Relaxed point defects in TiZnN2 (P21)

Each is one defect in a periodic cell, named by the atoms that it adds and removes. Nearby atoms may have rearranged, and its site needn't be the most stable one. Unless it was free, the lattice is the bulk crystal's, which may come from another functional.

One interstitial Ti atom (N32Ti17Zn16, charge +4), loosely relaxed in r2SCAN+rVV10:
65
Lattice="-6.429 -5.2094 5.5905 6.429 -5.2094 -5.5905 6.4962 -5.2094 5.7351" pbc="T T T"
N 6.475 -5.822 -4.802
Zn 4.81 -5.211 -3.672
Ti 4.835 -7.877 -1.896
Zn 8.046 -7.75 -1.811
N 4.92 -5.948 -1.769
N 3.27 -8.441 -1.125
N 9.735 -8.18 -0.893
Ti 6.431 -5.272 -0.896
N 3.249 -3.188 -0.942
N 6.4 -8.518 -0.801
Zn 3.303 -5.186 -0.838
Zn 3.165 -7.944 0.703
N 6.593 -11.049 0.918
N 6.569 -5.902 0.945
Ti -0.015 -2.594 0.883
N 3.166 -10.942 0.963
Ti -0.023 -7.893 1
Ti 6.441 -7.843 1.042
N 0.145 -5.955 0.998
N 9.674 -10.94 1.099
N 3.259 -5.842 1.245
Zn 4.847 -10.489 1.737
Ti 1.632 -10.455 1.838
N 1.577 -8.509 1.829
Zn 5.021 -4.963 1.836
N -1.549 -3.141 1.813
N 7.962 -8.471 1.929
N -1.58 -8.386 1.94
Zn -1.577 -5.166 1.895
Ti 1.624 -5.083 1.882
N 1.502 -3.18 1.868
Ti 8.163 -10.407 1.981
N 4.79 -8.264 2.039
Ti 3.548 -6.748 3.026
Zn 8.147 -13.049 3.714
N 1.559 -10.929 3.724
N 1.8 -5.839 3.671
Ti 4.814 -12.868 3.818
N 8.205 -11.035 3.822
Zn 1.439 -8.047 3.787
Ti -1.674 -7.801 3.772
N -1.412 -5.855 3.827
N 4.891 -5.737 3.802
N 5.001 -10.819 3.858
Ti 4.964 -8.839 3.86
Zn 8.109 -7.807 3.861
N 3.319 -8.263 4.509
Zn -3.213 -5.221 4.627
Ti 0.14 -5.245 4.666
N 6.393 -13.529 4.81
N -0.141 -8.52 4.796
Ti 6.72 -10.676 4.864
Zn 3.106 -10.486 4.863
N 6.581 -8.737 4.911
Zn 3.314 -4.903 4.944
Zn -3.233 -7.729 6.506
Zn 3.298 -7.725 6.507
Ti 0.043 -7.794 6.59
Zn 3.263 -12.935 6.673
N 3.273 -10.938 6.744
N 1.591 -8.476 7.396
Ti 1.707 -10.408 7.549
N -1.532 -8.224 7.572
N 1.553 -10.974 9.402
Ti 0.039 -10.337 10.306

One interstitial Ti atom (N32Ti17Zn16, charge +3, atomic moments summing to 0.9 μB), loosely relaxed in r2SCAN+rVV10:
65
Lattice="-6.429 -5.2094 5.5905 6.429 -5.2094 -5.5905 6.4962 -5.2094 5.7351" pbc="T T T"
N 6.489 -5.807 -4.791
Zn 4.812 -5.208 -3.674
Ti 4.837 -7.877 -1.904
Zn 8.062 -7.751 -1.807
N 4.917 -5.949 -1.776
N 3.264 -8.444 -1.145
N 9.745 -8.209 -0.892
Ti 6.428 -5.279 -0.897
N 3.253 -3.182 -0.946
N 6.404 -8.508 -0.813
Zn 3.293 -5.182 -0.827
Zn 3.173 -7.907 0.672
N 6.583 -11.051 0.919
N 6.569 -5.901 0.942
Ti 0.008 -2.584 0.899
N 3.17 -10.949 0.965
Ti -0.012 -7.89 0.994
Ti 6.442 -7.846 1.033
N 0.141 -5.956 0.991
N 9.676 -10.944 1.109
N 3.257 -5.831 1.196
Ti 1.647 -10.436 1.843
Zn 4.842 -10.447 1.751
N 1.596 -8.487 1.839
Zn 5.006 -4.985 1.849
N -1.541 -3.145 1.809
N 7.967 -8.476 1.928
N -1.572 -8.385 1.931
Zn -1.577 -5.173 1.89
Ti 1.636 -5.108 1.904
N 1.516 -3.194 1.878
Ti 8.156 -10.412 1.979
N 4.797 -8.289 1.987
Ti 3.538 -6.811 3.009
Zn 8.129 -13.038 3.72
N 1.562 -10.928 3.725
N 1.776 -5.861 3.714
Ti 4.813 -12.843 3.825
N 8.19 -11.026 3.821
Zn 1.435 -8.038 3.816
Ti -1.671 -7.802 3.766
N -1.426 -5.863 3.82
N 4.903 -5.793 3.807
N 4.991 -10.797 3.852
Ti 4.972 -8.759 3.859
Zn 8.116 -7.801 3.858
N 3.294 -8.304 4.549
Zn -3.214 -5.223 4.63
Ti 0.135 -5.245 4.655
N 6.392 -13.539 4.813
N -0.154 -8.53 4.802
Ti 6.703 -10.644 4.862
Zn 3.119 -10.436 4.856
N 6.603 -8.705 4.931
Zn 3.311 -4.947 4.927
Zn -3.226 -7.736 6.512
Zn 3.294 -7.728 6.515
Ti 0.031 -7.793 6.596
Zn 3.266 -12.941 6.662
N 3.267 -10.942 6.738
N 1.579 -8.476 7.403
Ti 1.703 -10.409 7.546
N -1.531 -8.235 7.587
N 1.554 -10.971 9.398
Ti 0.029 -10.347 10.302

N in place of one Zn atom (N33Ti16Zn15, charge +1), loosely relaxed in r2SCAN+rVV10:
64
Lattice="-6.429 -5.2094 5.5905 6.429 -5.2094 -5.5905 6.4962 -5.2094 5.7351" pbc="T T T"
N 6.558 -5.871 -4.687
Zn 4.823 -5.17 -3.674
Ti 4.806 -7.812 -1.823
Zn 8.108 -7.788 -1.826
N 4.925 -5.881 -1.767
N 3.246 -8.351 -0.979
N 9.725 -8.384 -0.903
Ti 6.451 -5.272 -0.852
Zn 3.211 -5.134 -0.875
N 3.251 -3.104 -0.941
N 6.389 -8.483 -0.803
Ti -0.063 -7.815 0.942
Zn 3.072 -7.717 0.893
N 0.125 -5.862 0.921
Ti 6.387 -7.933 1.029
N 6.501 -5.987 0.979
N 3.209 -5.755 1.03
Ti 0.004 -2.624 0.953
N 9.731 -10.967 1.107
N 3.447 -10.647 1.257
N 4.55 -10.093 1.656
N 1.598 -3.179 1.81
Ti 8.165 -10.455 1.948
Ti 1.61 -10.351 1.949
N 4.628 -8.731 1.86
N 1.445 -8.478 1.896
N 7.921 -8.492 1.906
N -1.589 -8.347 1.915
Zn -1.6 -5.212 1.882
Ti 1.692 -5.146 1.883
N -1.527 -3.171 1.928
Zn 4.833 -5.177 1.974
N 1.638 -5.753 3.704
Zn 8.082 -13.015 3.823
N 8.068 -10.992 3.809
N 1.59 -10.946 3.755
Ti 4.778 -7.94 3.813
Ti -1.624 -7.822 3.781
Zn 1.635 -7.776 3.815
Zn 8.095 -7.823 3.849
N 4.961 -6.015 3.837
N -1.474 -5.894 3.835
Ti 4.84 -13.005 3.855
N 4.961 -11.129 4.095
Zn -3.168 -5.096 4.497
N 3.281 -8.379 4.728
Ti 0.104 -5.258 4.694
Ti 6.514 -10.453 4.786
N -0.057 -8.536 4.78
N 6.374 -8.482 4.847
Ti 6.463 -5.287 4.772
Zn 3.295 -5.182 4.783
N 6.398 -13.761 4.86
Zn 3.263 -10.39 4.854
N 0.374 -5.995 6.409
Zn 3.241 -12.995 6.585
Ti 0.077 -7.86 6.618
Zn 3.275 -7.767 6.642
Zn -3.083 -7.719 6.551
N 3.217 -10.995 6.762
N 1.591 -8.564 7.515
Ti 1.661 -10.493 7.576
N -1.494 -8.355 7.583
N 1.628 -10.992 9.468

N in place of one Zn atom (N33Ti16Zn15, charge +3), loosely relaxed in r2SCAN+rVV10:
64
Lattice="-6.429 -5.2094 5.5905 6.429 -5.2094 -5.5905 6.4962 -5.2094 5.7351" pbc="T T T"
N 6.586 -5.853 -4.703
Zn 4.834 -5.174 -3.682
Ti 4.801 -7.822 -1.822
Zn 8.06 -7.807 -1.839
N 4.892 -5.887 -1.771
N 3.25 -8.37 -0.968
N 9.742 -8.328 -0.968
N 3.259 -3.116 -0.94
N 6.385 -8.489 -0.793
Ti 6.397 -5.287 -0.836
Zn 3.222 -5.147 -0.841
N 0.073 -5.864 0.795
Ti -0.032 -7.83 0.936
Zn 3.15 -7.81 0.914
Ti 6.397 -7.972 1.047
N 6.511 -6.02 0.999
Ti 0.015 -2.622 0.957
N 9.723 -10.943 1.094
N 3.209 -5.826 1.056
N 3.567 -10.791 1.476
N 1.576 -3.233 1.816
Ti 8.166 -10.435 1.927
N 1.499 -8.521 1.871
N 7.968 -8.481 1.88
N -1.56 -8.349 1.895
Zn -1.603 -5.189 1.867
Ti 1.664 -5.203 1.857
N -1.525 -3.154 1.915
Ti 1.652 -10.405 1.952
Zn 4.84 -5.242 1.977
N 4.771 -8.862 2.084
N 4.437 -10.208 2.299
N 4.91 -10.84 3.382
Ti 4.796 -12.976 3.739
N 1.624 -5.749 3.694
Zn 8.111 -13.013 3.812
N 1.534 -10.956 3.758
N 8.04 -10.952 3.826
Ti -1.617 -7.828 3.77
Zn 1.632 -7.771 3.788
Zn 8.135 -7.795 3.825
N -1.471 -5.899 3.807
Ti 4.816 -7.85 3.89
N 4.986 -5.938 3.89
Zn -3.125 -5.12 4.564
Ti 6.505 -10.41 4.695
N 3.293 -8.357 4.723
Ti 0.084 -5.261 4.694
N 6.346 -13.622 4.798
N -0.053 -8.538 4.779
N 6.425 -8.5 4.839
Zn 3.276 -5.156 4.772
Zn 3.016 -10.283 4.929
N 0.289 -5.948 6.455
Zn 3.28 -12.999 6.565
Zn -3.113 -7.843 6.56
Ti 0.078 -7.846 6.601
Zn 3.279 -7.738 6.65
N 3.234 -10.995 6.715
N 1.586 -8.558 7.498
Ti 1.672 -10.496 7.583
N -1.495 -8.424 7.568
N 1.645 -10.962 9.476
Ti 0.065 -10.404 10.366

N in place of one Zn atom (N33Ti16Zn15, charge -1), loosely relaxed in r2SCAN+rVV10:
64
Lattice="-6.429 -5.2094 5.5905 6.429 -5.2094 -5.5905 6.4962 -5.2094 5.7351" pbc="T T T"
N 6.553 -5.87 -4.659
Zn 4.847 -5.191 -3.699
Ti 4.814 -7.821 -1.822
Zn 8.096 -7.801 -1.803
N 4.93 -5.894 -1.77
N 3.267 -8.389 -0.959
N 3.274 -3.174 -1.039
N 9.732 -8.369 -0.886
Zn 3.215 -5.187 -0.916
N 6.373 -8.498 -0.828
Ti 6.451 -5.247 -0.848
N 3.12 -11.078 0.843
N 6.668 -11.135 0.88
Ti -0.001 -7.809 0.933
Zn 3.261 -7.718 0.931
N 0.128 -5.861 0.919
Zn 3.312 -2.828 0.888
Ti 6.438 -7.874 1.04
N 6.552 -5.896 0.975
N 3.221 -5.695 1.028
Ti 0.025 -2.596 0.963
N 9.696 -10.964 1.147
N 3.7 -10.544 1.806
N 1.585 -3.238 1.845
N 7.994 -8.504 1.921
N -1.543 -8.36 1.884
N 1.535 -8.403 1.857
Zn -1.59 -5.186 1.856
Ti 1.685 -5.189 1.908
N -1.527 -3.154 1.917
Ti 8.124 -10.443 1.966
Ti 1.703 -10.303 2.023
N 4.892 -8.195 1.988
Zn 4.876 -5.217 2.01
Ti -1.595 -7.84 3.738
Zn 8.119 -13.022 3.837
N 1.565 -10.99 3.816
N 8.056 -11.007 3.822
Zn 1.664 -7.761 3.802
Ti 4.845 -7.822 3.84
Zn 8.104 -7.814 3.822
N -1.459 -5.913 3.781
N 1.631 -5.737 3.754
Ti 4.857 -13.031 3.867
N 4.979 -5.873 3.934
N 4.983 -11.17 4.118
Zn -3.154 -5.149 4.477
N 3.294 -8.356 4.701
Ti 0.064 -5.246 4.713
Zn 3.288 -10.354 4.801
Ti 6.513 -10.441 4.792
N -0.047 -8.501 4.776
Ti 6.522 -5.266 4.821
Zn 3.279 -5.156 4.837
N 6.443 -13.74 4.86
N 6.426 -8.47 4.868
Zn 3.253 -12.965 6.6
Ti 0.047 -7.821 6.619
Zn 3.285 -7.753 6.602
N 3.232 -10.96 6.734
N 1.583 -8.494 7.508
Ti 1.684 -10.428 7.557
N -1.503 -8.356 7.578
N 1.635 -10.992 9.414

N in place of one Zn atom (N33Ti16Zn15, charge -3), loosely relaxed in r2SCAN+rVV10:
64
Lattice="-6.429 -5.2094 5.5905 6.429 -5.2094 -5.5905 6.4962 -5.2094 5.7351" pbc="T T T"
N 6.465 -5.905 -4.697
Zn 4.797 -5.17 -3.707
Ti 4.8 -7.819 -1.865
Zn 8.091 -7.787 -1.839
N 4.935 -5.886 -1.797
N 3.269 -8.369 -1.015
N 3.271 -3.123 -0.986
N 6.356 -8.482 -0.854
N 9.706 -8.384 -0.935
Ti 6.448 -5.234 -0.876
Zn 3.266 -5.127 -0.862
Ti -0.033 -7.785 0.91
Zn 3.229 -7.792 0.906
N 0.132 -5.86 0.926
Ti -0.009 -2.647 0.913
N 3.047 -10.968 0.969
Ti 6.431 -7.878 1.019
N 6.547 -5.901 0.951
N 3.207 -5.767 1.014
N 9.67 -10.948 1.11
N 1.493 -8.452 1.795
N 1.53 -3.249 1.823
Ti 1.648 -10.408 1.882
N 7.981 -8.508 1.917
N -1.578 -8.345 1.875
Zn -1.607 -5.204 1.853
Ti 1.685 -5.188 1.874
N -1.571 -3.165 1.867
Ti 8.1 -10.45 1.966
N 4.886 -8.204 1.953
Zn 4.838 -5.231 1.962
N 5.468 -11.112 3.251
Ti -1.627 -7.809 3.738
Zn 1.633 -7.776 3.723
N 1.614 -5.75 3.711
Ti 4.868 -13.001 3.802
Zn 8.127 -12.983 3.806
N 1.548 -10.975 3.771
N 8.199 -10.976 3.824
Ti 4.831 -7.826 3.789
Zn 8.116 -7.804 3.815
N -1.509 -5.887 3.786
N 4.964 -5.876 3.901
N 4.735 -11.209 4.503
Ti 6.542 -10.474 4.692
N 3.265 -8.335 4.662
Zn -3.184 -5.155 4.724
Ti 0.047 -5.233 4.665
N 6.436 -13.71 4.81
N -0.062 -8.488 4.752
N 6.406 -8.487 4.803
Ti 6.49 -5.243 4.794
Zn 3.252 -5.149 4.793
Zn 3.075 -10.292 4.911
N 0.276 -5.92 6.383
Zn 3.237 -12.97 6.54
Zn -3.154 -7.701 6.533
Ti -0.009 -7.798 6.61
Zn 3.25 -7.733 6.571
N 3.175 -10.973 6.811
N 1.551 -8.467 7.486
N -1.539 -8.428 7.505
Ti 1.633 -10.403 7.593
N 1.603 -10.98 9.431

N in place of one Zn atom (N33Ti16Zn15, charge +2, atomic moments summing to 0.8 μB), loosely relaxed in r2SCAN+rVV10:
64
Lattice="-6.429 -5.2094 5.5905 6.429 -5.2094 -5.5905 6.4962 -5.2094 5.7351" pbc="T T T"
N 6.556 -5.872 -4.674
Zn 4.801 -5.174 -3.678
Ti 4.816 -7.811 -1.823
Zn 8.117 -7.785 -1.816
N 4.931 -5.881 -1.769
N 3.252 -8.364 -0.978
N 3.247 -3.119 -0.968
N 9.735 -8.375 -0.897
Ti 6.445 -5.255 -0.851
Zn 3.214 -5.151 -0.893
N 6.404 -8.481 -0.812
Zn 3.025 -7.675 0.842
N 6.695 -11.137 0.867
N 0.126 -5.89 0.925
Zn 3.339 -2.717 0.942
Ti 6.438 -7.914 1.01
Ti -0.046 -7.84 0.952
N 6.506 -5.983 0.971
N 3.211 -5.742 1.04
Ti 0.004 -2.628 0.966
N 9.703 -10.97 1.107
N 3.527 -10.659 1.267
N 4.474 -9.98 1.651
N 1.591 -3.192 1.83
N 4.658 -8.708 1.85
N 1.492 -8.52 1.891
N 7.939 -8.489 1.911
N -1.575 -8.356 1.914
Zn -1.593 -5.212 1.867
Ti 1.679 -5.162 1.898
N -1.531 -3.169 1.931
Ti 8.148 -10.454 1.955
Ti 1.605 -10.391 1.957
Zn 4.846 -5.2 1.995
N 1.633 -5.767 3.717
Zn 8.079 -13.017 3.821
N 8.069 -10.994 3.812
N 1.589 -10.941 3.753
Ti -1.622 -7.821 3.775
Zn 1.638 -7.787 3.815
Zn 8.087 -7.815 3.849
N -1.474 -5.893 3.824
Ti 4.844 -12.992 3.861
Ti 4.799 -7.931 3.851
N 4.962 -6.013 3.859
N 4.971 -11.103 4.049
Zn -3.174 -5.095 4.421
N 3.292 -8.375 4.73
Ti 0.094 -5.255 4.689
Ti 6.519 -10.462 4.794
N -0.06 -8.52 4.789
Ti 6.465 -5.278 4.78
Zn 3.292 -5.173 4.787
N 6.399 -13.75 4.864
Zn 3.283 -10.386 4.857
N 6.384 -8.486 4.865
Zn 3.256 -12.986 6.589
Ti 0.057 -7.829 6.626
Zn 3.268 -7.766 6.649
N 3.214 -10.985 6.76
N 1.573 -8.541 7.508
Ti 1.657 -10.474 7.567
N -1.492 -8.374 7.594
N 1.613 -10.989 9.457

N in place of one Zn atom (N33Ti16Zn15, charge -2, atomic moments summing to 0.7 μB), loosely relaxed in r2SCAN+rVV10:
64
Lattice="-6.429 -5.2094 5.5905 6.429 -5.2094 -5.5905 6.4962 -5.2094 5.7351" pbc="T T T"
N 6.527 -5.883 -4.661
Zn 4.842 -5.198 -3.695
Ti 4.815 -7.832 -1.826
Zn 8.094 -7.799 -1.816
N 4.925 -5.906 -1.77
N 3.268 -8.379 -0.967
N 3.278 -3.203 -1.04
N 9.73 -8.365 -0.893
Zn 3.219 -5.202 -0.892
Ti 6.447 -5.239 -0.858
N 6.375 -8.501 -0.822
N 6.676 -11.137 0.881
Ti -0.002 -7.813 0.929
N 0.129 -5.862 0.926
Zn 3.289 -2.724 0.885
Zn 3.28 -7.771 0.951
Ti 6.468 -7.849 1.041
N 6.565 -5.868 0.971
N 3.23 -5.734 1.036
Ti 0.033 -2.602 0.974
N 9.691 -10.963 1.143
N 3.65 -10.521 1.822
N 1.524 -8.393 1.848
N 8.017 -8.506 1.917
N -1.546 -8.365 1.884
Zn -1.592 -5.186 1.865
Ti 1.695 -5.213 1.913
N 1.573 -3.277 1.857
N -1.538 -3.155 1.906
Ti 8.122 -10.443 1.97
Ti 1.738 -10.325 1.996
N 4.944 -8.146 1.997
Zn 4.872 -5.215 2.009
Ti -1.607 -7.833 3.738
Zn 8.118 -13.021 3.838
N 1.555 -10.988 3.827
N 8.059 -11.007 3.826
Zn 1.665 -7.767 3.787
Ti 4.857 -7.812 3.842
Zn 8.119 -7.816 3.822
N -1.473 -5.905 3.781
N 1.626 -5.742 3.766
Ti 4.853 -13.018 3.855
N 4.979 -5.864 3.943
N 4.997 -11.173 4.16
Zn -3.177 -5.156 4.559
N 3.295 -8.358 4.689
Ti 0.051 -5.247 4.715
N 6.441 -13.74 4.845
Zn 3.285 -10.359 4.786
Ti 6.523 -10.433 4.805
N -0.05 -8.489 4.769
Ti 6.535 -5.265 4.822
Zn 3.276 -5.15 4.833
N 6.435 -8.463 4.868
N -3.355 -5.93 6.38
Zn 3.266 -12.961 6.593
Ti 0.036 -7.818 6.618
Zn 3.283 -7.753 6.59
N 3.24 -10.959 6.726
N 1.584 -8.478 7.503
Ti 1.697 -10.411 7.554
N -1.508 -8.359 7.573
N 1.627 -10.999 9.389

N in place of one Ti atom (N33Ti15Zn16, charge +1), loosely relaxed in r2SCAN+rVV10:
64
Lattice="-6.429 -5.2094 5.5905 6.429 -5.2094 -5.5905 6.4962 -5.2094 5.7351" pbc="T T T"
Zn 4.805 -5.225 -3.754
Zn 8.134 -7.758 -1.951
Ti 4.799 -7.806 -1.84
N 4.961 -5.845 -1.787
N 3.271 -8.356 -0.961
N 6.423 -8.448 -0.868
N 9.704 -8.354 -0.932
N 3.249 -3.114 -0.917
Zn 3.232 -5.141 -0.839
N 6.596 -5.844 0.84
N -0.107 -0.755 0.751
Zn 3.28 -7.804 0.945
N 0.127 -6.062 0.949
Ti -0.049 -2.617 0.93
N 6.511 -11.099 0.962
Ti 0.088 -8.034 1.023
Ti 6.48 -7.81 0.983
N 3.185 -5.812 1.048
N 9.61 -10.956 1.097
N 2.956 -10.824 1.337
N 1.51 -3.313 1.808
N 1.72 -8.907 1.948
N 7.993 -8.464 1.897
N -1.522 -8.383 1.907
Zn -1.594 -5.232 1.931
Ti 1.655 -5.237 1.905
Zn 4.843 -5.186 1.913
N -1.585 -3.194 1.922
Zn 4.919 -10.382 2.032
Ti 8.104 -10.41 1.974
N 4.942 -8.38 1.953
N 2.107 -10.227 2.178
N 1.695 -10.814 3.337
Ti 4.846 -13.056 3.847
Zn 8.12 -13.016 3.841
N 8.064 -10.975 3.837
Ti -1.662 -7.802 3.776
Zn 1.671 -7.832 3.792
Ti 4.855 -7.817 3.824
N 4.939 -5.888 3.809
N 1.553 -5.825 3.752
N 4.978 -11.122 3.898
Zn 8.09 -7.817 3.852
N -1.552 -5.866 3.905
Ti 0.098 -10.415 4.57
N -0.069 -8.506 4.743
N 3.312 -8.36 4.697
Ti 0.031 -5.219 4.709
Ti 6.527 -10.528 4.834
N 6.393 -8.578 4.838
Ti 6.472 -5.273 4.772
Zn 3.253 -5.17 4.766
Zn -3.291 -5.126 4.793
N 6.411 -13.706 4.894
Zn 3.409 -10.319 4.864
Zn 3.284 -12.993 6.577
Ti 0.017 -7.863 6.609
Zn 3.259 -7.755 6.616
Zn -3.268 -7.729 6.593
N 3.255 -10.983 6.706
N 1.546 -8.5 7.511
Ti 1.704 -10.439 7.558
N -1.55 -8.342 7.551
N 1.642 -10.991 9.418

N in place of one Ti atom (N33Ti15Zn16, charge -1), loosely relaxed in r2SCAN+rVV10:
64
Lattice="-6.429 -5.2094 5.5905 6.429 -5.2094 -5.5905 6.4962 -5.2094 5.7351" pbc="T T T"
N 6.513 -5.875 -4.73
Zn 4.802 -5.137 -3.798
N 6.34 -5.38 -1.893
Ti 4.895 -8.092 -1.782
Zn 7.971 -7.947 -1.754
N 5.189 -6.055 -1.754
N 3.285 -8.341 -0.942
N 9.685 -8.341 -0.899
Zn 3.403 -5.139 -0.888
N 3.319 -3.144 -0.946
N 6.39 -8.709 -0.723
Ti 0.004 -7.823 0.94
N 0.103 -5.875 0.886
Ti 0.007 -2.637 0.943
Zn 3.275 -7.727 0.955
N 3.251 -5.731 1.01
N 6.548 -11.064 1.136
N 3.141 -10.955 1.14
N 9.669 -10.982 1.114
Ti 6.485 -7.85 1.061
N 6.57 -5.988 1.151
N 1.551 -8.466 1.829
Zn -1.634 -5.184 1.839
N 1.526 -3.287 1.84
Ti 1.592 -10.377 1.934
N -1.533 -8.35 1.893
Ti 1.705 -5.212 1.877
Zn 4.918 -5.198 1.923
N -1.548 -3.148 1.874
Zn 4.821 -10.376 2.015
Ti 8.155 -10.408 2.027
N 8.041 -8.5 1.977
N 4.895 -8.366 2.017
N 1.093 -11.19 3.717
Ti -1.628 -7.69 3.748
N 1.649 -5.727 3.717
Ti 4.809 -13.025 3.848
Zn 8.157 -13.008 3.821
Zn 1.652 -7.795 3.758
Ti 4.837 -7.813 3.842
N -1.58 -5.743 3.775
N 4.961 -11.086 3.932
N 8.135 -10.968 3.885
Zn 8.164 -7.79 3.863
N 4.948 -5.887 3.913
N 3.273 -8.388 4.67
N 6.409 -13.682 4.839
Ti 6.544 -10.455 4.778
N 6.423 -8.505 4.842
N -0.052 -7.82 4.79
Ti 0.057 -5.507 4.759
Ti 6.5 -5.228 4.761
Zn -3.254 -5.147 4.798
Zn 3.269 -5.143 4.801
Zn 3.359 -10.321 4.905
Zn 3.256 -12.978 6.608
Zn -3.193 -7.765 6.554
Zn 3.25 -7.769 6.599
N 3.22 -10.999 6.701
Ti 0.014 -7.802 6.667
N 1.577 -8.484 7.509
Ti 1.651 -10.438 7.553
N -1.563 -8.365 7.607
N 1.633 -10.965 9.456

N in place of one Ti atom (N33Ti15Zn16, charge -3), loosely relaxed in r2SCAN+rVV10:
64
Lattice="-6.429 -5.2094 5.5905 6.429 -5.2094 -5.5905 6.4962 -5.2094 5.7351" pbc="T T T"
N 6.477 -5.921 -4.736
Zn 4.802 -5.218 -3.699
N 5.375 -6.012 -1.874
Ti 4.944 -7.896 -1.802
Zn 7.998 -7.893 -1.773
N 3.305 -8.293 -0.974
N 3.326 -3.183 -0.955
N 9.697 -8.373 -0.887
Zn 3.45 -5.176 -0.873
N 6.39 -8.679 -0.759
Ti 0.007 -7.845 0.939
Zn 3.262 -7.737 0.936
N 0.091 -5.896 0.884
Ti 6.474 -7.858 1.044
N 3.249 -5.732 1.027
Ti -0.01 -2.664 0.952
N 3.112 -10.971 1.097
N 6.536 -11.021 1.15
N 9.66 -10.998 1.131
N 6.555 -6.001 1.17
N 1.555 -8.423 1.848
Zn -1.667 -5.198 1.839
N 1.526 -3.316 1.841
N -1.53 -8.387 1.888
Ti 1.685 -5.23 1.878
Zn 4.912 -5.194 1.941
N -1.548 -3.203 1.873
Ti 1.518 -10.386 1.958
Zn 4.75 -10.383 2.019
Ti 8.153 -10.4 2.039
N 8.04 -8.493 1.971
N 4.886 -8.369 2.01
N 0.139 -10.439 3.667
Ti -1.606 -7.74 3.748
N 1.628 -5.712 3.734
Zn 8.155 -13.001 3.826
N 1.394 -11.108 3.795
Zn 1.647 -7.791 3.766
Ti 4.82 -7.826 3.846
N -1.595 -5.81 3.759
Ti 4.804 -13.022 3.856
N 4.91 -11.086 3.944
N 8.121 -10.956 3.896
Zn 8.165 -7.803 3.874
N 4.936 -5.895 3.916
N 3.268 -8.402 4.68
N 6.414 -13.688 4.819
Ti 6.501 -10.464 4.779
Zn 3.071 -10.396 4.806
N 6.408 -8.522 4.821
N -0.045 -7.774 4.831
Ti 0.029 -5.502 4.751
Zn 3.26 -5.162 4.82
Ti 6.496 -5.247 4.78
Zn -3.24 -5.099 4.79
Zn -3.208 -7.75 6.537
Zn 3.274 -12.982 6.612
Zn 3.266 -7.798 6.599
N 3.193 -11 6.688
Ti 0.01 -7.763 6.692
N 1.571 -8.484 7.511
Ti 1.644 -10.446 7.562
N -1.569 -8.361 7.608
N 1.63 -10.978 9.461

N in place of one Ti atom (N33Ti15Zn16, charge -2, atomic moments summing to 0.7 μB), loosely relaxed in r2SCAN+rVV10:
64
Lattice="-6.429 -5.2094 5.5905 6.429 -5.2094 -5.5905 6.4962 -5.2094 5.7351" pbc="T T T"
N 6.504 -5.892 -4.736
Zn 4.802 -5.19 -3.706
Ti 4.939 -7.937 -1.801
Zn 7.998 -7.936 -1.76
N 5.356 -6.008 -1.838
N 3.313 -8.296 -0.97
N 9.702 -8.375 -0.884
Zn 3.377 -5.142 -0.861
N 3.312 -3.158 -0.949
N 6.388 -8.688 -0.752
Ti 0.002 -7.835 0.946
Zn 3.267 -7.736 0.941
N 0.09 -5.884 0.884
Ti 0 -2.645 0.946
N 3.246 -5.734 1.026
N 3.134 -10.953 1.107
N 6.541 -11.038 1.136
N 9.67 -10.998 1.135
Ti 6.479 -7.857 1.05
N 6.558 -5.999 1.166
N 1.551 -8.455 1.831
Zn -1.667 -5.185 1.83
N 1.526 -3.302 1.837
Ti 1.569 -10.398 1.946
N -1.532 -8.374 1.898
Ti 1.688 -5.222 1.881
Zn 4.913 -5.198 1.935
N -1.542 -3.174 1.873
Zn 4.79 -10.382 2.02
Ti 8.154 -10.407 2.033
N 8.04 -8.499 1.974
N 4.888 -8.37 2.011
N 0.11 -10.487 3.719
N 1.636 -5.719 3.727
Zn 8.16 -13.004 3.823
N 1.341 -11.149 3.781
Zn 1.643 -7.792 3.754
Ti 4.819 -7.834 3.846
Ti -1.619 -7.716 3.752
N -1.592 -5.784 3.758
Ti 4.806 -13.027 3.855
N 4.912 -11.088 3.942
N 8.114 -10.96 3.893
Zn 8.156 -7.789 3.865
N 4.941 -5.903 3.917
N 3.26 -8.409 4.669
Ti 0.033 -5.499 4.746
N 6.413 -13.687 4.836
Ti 6.499 -10.466 4.777
Zn 3.097 -10.398 4.801
N 6.412 -8.517 4.839
N -0.051 -7.797 4.814
Zn 3.268 -5.167 4.822
Ti 6.492 -5.239 4.768
Zn -3.239 -5.103 4.781
Zn -3.202 -7.752 6.547
Zn 3.268 -12.979 6.615
Zn 3.258 -7.795 6.589
N 3.196 -10.995 6.678
Ti 0.01 -7.78 6.682
N 1.572 -8.482 7.509
Ti 1.645 -10.442 7.555
N -1.571 -8.364 7.608
N 1.631 -10.964 9.46
